Relaxed structures: Nb11W

One point defect at a time was put into Nb11W: Nb vacancy (site 3 of 5); Nb vacancy (site 4 of 5); Nb vacancy (site 5 of 5). The perfect cell has 36 atoms. Its lattice was held, and the atoms relaxed.

A neutral Nb vacancy (site 3 of 5) in Nb11W (Immm), 36-atom cell, relaxed in r2SCAN (doubtful: the result may have an error that comes from the set-up or the analysis):
{"group": "Imm2", "cell": {"a": 9.301, "b": 13.929, "c": 9.898}, "sites": [["Nb", "2a", 0, 0, 0.0093], ["Nb", "2a", 0, 0, 0.3382], ["Nb", "2b", 0, 0.5, 0.1665], ["Nb", "2b", 0, 0.5, 0.8342], ["Nb", "4c", 0.2333, 0, 0.5117], ["Nb", "4c", 0.2451, 0, 0.8329], ["Nb", "4c", 0.2462, 0.5, 0.6669], ["Nb", "4d", 0, 0.1572, 0.8242], ["Nb", "4d", 0, 0.1686, 0.167], ["Nb", "4d", 0, 0.3338, 0.6631], ["Nb", "4d", 0, 0.3362, 0.9976], ["Nb", "4d", 0, 0.3375, 0.3368], ["Nb", "8e", 0.2476, 0.1691, 0.6633], ["Nb", "8e", 0.2477, 0.1671, 0.3363], ["Nb", "8e", 0.2489, 0.1658, 0.9977], ["W", "2b", 0, 0.5, 0.5007], ["W", "4d", 0, 0.1685, 0.499]]}

A neutral Nb vacancy (site 3 of 5) in Nb11W (Immm), 36-atom cell, relaxed in PBEsol (doubtful: the result may have an error that comes from the set-up or the analysis):
{"group": "Imm2", "cell": {"a": 9.209, "b": 13.836, "c": 9.792}, "sites": [["Nb", "2a", 0, 0, 0.0068], ["Nb", "2a", 0, 0, 0.3376], ["Nb", "2b", 0, 0.5, 0.167], ["Nb", "2b", 0, 0.5, 0.8344], ["Nb", "4c", 0.2342, 0, 0.5103], ["Nb", "4c", 0.2455, 0, 0.8331], ["Nb", "4c", 0.2469, 0.5, 0.6669], ["Nb", "4d", 0, 0.1587, 0.8252], ["Nb", "4d", 0, 0.1682, 0.1667], ["Nb", "4d", 0, 0.3337, 0.6639], ["Nb", "4d", 0, 0.3365, 0.998], ["Nb", "4d", 0, 0.337, 0.3364], ["Nb", "8e", 0.248, 0.1684, 0.6638], ["Nb", "8e", 0.2481, 0.1672, 0.3358], ["Nb", "8e", 0.2497, 0.1663, 0.9982], ["W", "2b", 0, 0.5, 0.5007], ["W", "4d", 0, 0.1678, 0.499]]}

A neutral Nb vacancy (site 4 of 5) in Nb11W (Immm), 36-atom cell, relaxed in r2SCAN:
{"group": "Imm2", "cell": {"a": 9.301, "b": 13.929, "c": 9.898}, "sites": [["Nb", "2a", 0, 0, 0.171], ["Nb", "2b", 0, 0.5, 0.0013], ["Nb", "2b", 0, 0.5, 0.3382], ["Nb", "2b", 0, 0.5, 0.6649], ["Nb", "4c", 0.2357, 0, 0.6713], ["Nb", "4c", 0.2412, 0, 0.994], ["Nb", "4c", 0.248, 0, 0.3358], ["Nb", "4d", 0, 0.1584, 0.9913], ["Nb", "4d", 0, 0.1599, 0.6677], ["Nb", "4d", 0, 0.1669, 0.3371], ["Nb", "4d", 0, 0.3308, 0.8336], ["Nb", "4d", 0, 0.3351, 0.1659], ["Nb", "8e", 0.2412, 0.3304, 0.3349], ["Nb", "8e", 0.2441, 0.3342, 0.6628], ["Nb", "8e", 0.247, 0.3339, 0.0019], ["W", "2a", 0, 0, 0.4965], ["W", "4d", 0, 0.3347, 0.5019]]}

A neutral Nb vacancy (site 4 of 5) in Nb11W (Immm), 36-atom cell, relaxed in PBEsol:
{"group": "Imm2", "cell": {"a": 9.209, "b": 13.836, "c": 9.792}, "sites": [["Nb", "2a", 0, 0, 0.0015], ["Nb", "2a", 0, 0, 0.3376], ["Nb", "2a", 0, 0, 0.6648], ["Nb", "2b", 0, 0.5, 0.1701], ["Nb", "4c", 0.2362, 0.5, 0.6712], ["Nb", "4c", 0.2422, 0.5, 0.9949], ["Nb", "4c", 0.2484, 0.5, 0.3352], ["Nb", "4d", 0, 0.1643, 0.166], ["Nb", "4d", 0, 0.1685, 0.8335], ["Nb", "4d", 0, 0.3329, 0.3361], ["Nb", "4d", 0, 0.3393, 0.6674], ["Nb", "4d", 0, 0.34, 0.993], ["Nb", "8e", 0.243, 0.1689, 0.3348], ["Nb", "8e", 0.2454, 0.1665, 0.6634], ["Nb", "8e", 0.2483, 0.1664, 0.0016], ["W", "2b", 0, 0.5, 0.4962], ["W", "4d", 0, 0.1652, 0.5018]]}

A neutral Nb vacancy (site 5 of 5) in Nb11W (Immm), 36-atom cell, relaxed in r2SCAN (doubtful: the result may have an error that comes from the set-up or the analysis):
35
Lattice="0 9.3008 0 6.9645 -4.6504 -4.9492 -6.9645 -4.6504 -4.9492" pbc="T T T"
Nb 0 -9.223 -9.818
Nb 0 -2.371 -8.286
Nb 0 -4.808 -6.711
Nb -4.653 -4.638 -6.574
Nb 4.653 -4.638 -6.574
Nb -2.296 -2.308 -6.569
Nb 2.296 -2.308 -6.569
Nb -4.643 0.036 -6.556
Nb 0 0.023 -6.597
Nb 4.643 0.036 -6.556
Nb -2.213 2.246 -6.615
Nb 2.213 2.246 -6.615
Nb -2.312 -4.65 -4.983
Nb 2.312 -4.65 -4.983
Nb 0 -2.363 -4.968
W -2.325 -0.025 -4.952
W 2.325 -0.025 -4.952
Nb -4.662 2.353 -4.975
Nb 4.662 2.353 -4.975
Nb -4.782 -2.315 -4.854
Nb 4.782 -2.315 -4.854
Nb 0 2.301 -4.887
Nb -2.362 -2.276 -3.333
Nb 2.362 -2.276 -3.333
Nb -4.624 0.04 -3.348
Nb 0 -0.018 -3.322
Nb 4.624 0.04 -3.348
Nb -2.325 2.293 -3.307
Nb 2.325 2.293 -3.307
Nb -4.613 4.589 -3.281
Nb 4.613 4.589 -3.281
Nb 0 4.693 -3.32
Nb 0 6.978 -1.66
Nb 0 2.413 -1.639
W 0 4.676 -0.004

A neutral Nb vacancy (site 5 of 5) in Nb11W (Immm), 36-atom cell, relaxed in PBEsol (doubtful: the result may have an error that comes from the set-up or the analysis):
35
Lattice="0 9.209 0 6.9178 -4.6045 -4.8958 -6.9178 -4.6045 -4.8958" pbc="T T T"
Nb 0 -9.138 -9.722
Nb 0 -2.335 -8.189
Nb 0 -4.736 -6.63
Nb -4.614 -4.599 -6.509
Nb 4.614 -4.599 -6.509
Nb -2.275 -2.285 -6.5
Nb 2.275 -2.285 -6.5
Nb -4.608 0.023 -6.49
Nb 0 0.042 -6.532
Nb 4.608 0.023 -6.49
Nb -2.22 2.245 -6.542
Nb 2.22 2.245 -6.542
Nb -2.304 -4.604 -4.923
Nb 2.304 -4.604 -4.923
Nb 0 -2.322 -4.91
W -2.311 -0.017 -4.898
W 2.311 -0.017 -4.898
Nb -4.637 2.318 -4.916
Nb 4.637 2.318 -4.916
Nb -4.726 -2.291 -4.821
Nb 4.726 -2.291 -4.821
Nb 0 2.282 -4.849
Nb -2.335 -2.266 -3.291
Nb 2.335 -2.266 -3.291
Nb -4.598 0.03 -3.304
Nb 0 -0.016 -3.284
Nb 4.598 0.03 -3.304
Nb -2.311 2.274 -3.27
Nb 2.311 2.274 -3.27
Nb 0 4.633 -3.28
Nb -4.586 4.561 -3.247
Nb 4.586 4.561 -3.247
Nb 0 2.363 -1.622
Nb 0 6.9 -1.636
W 0 4.61 -0.002
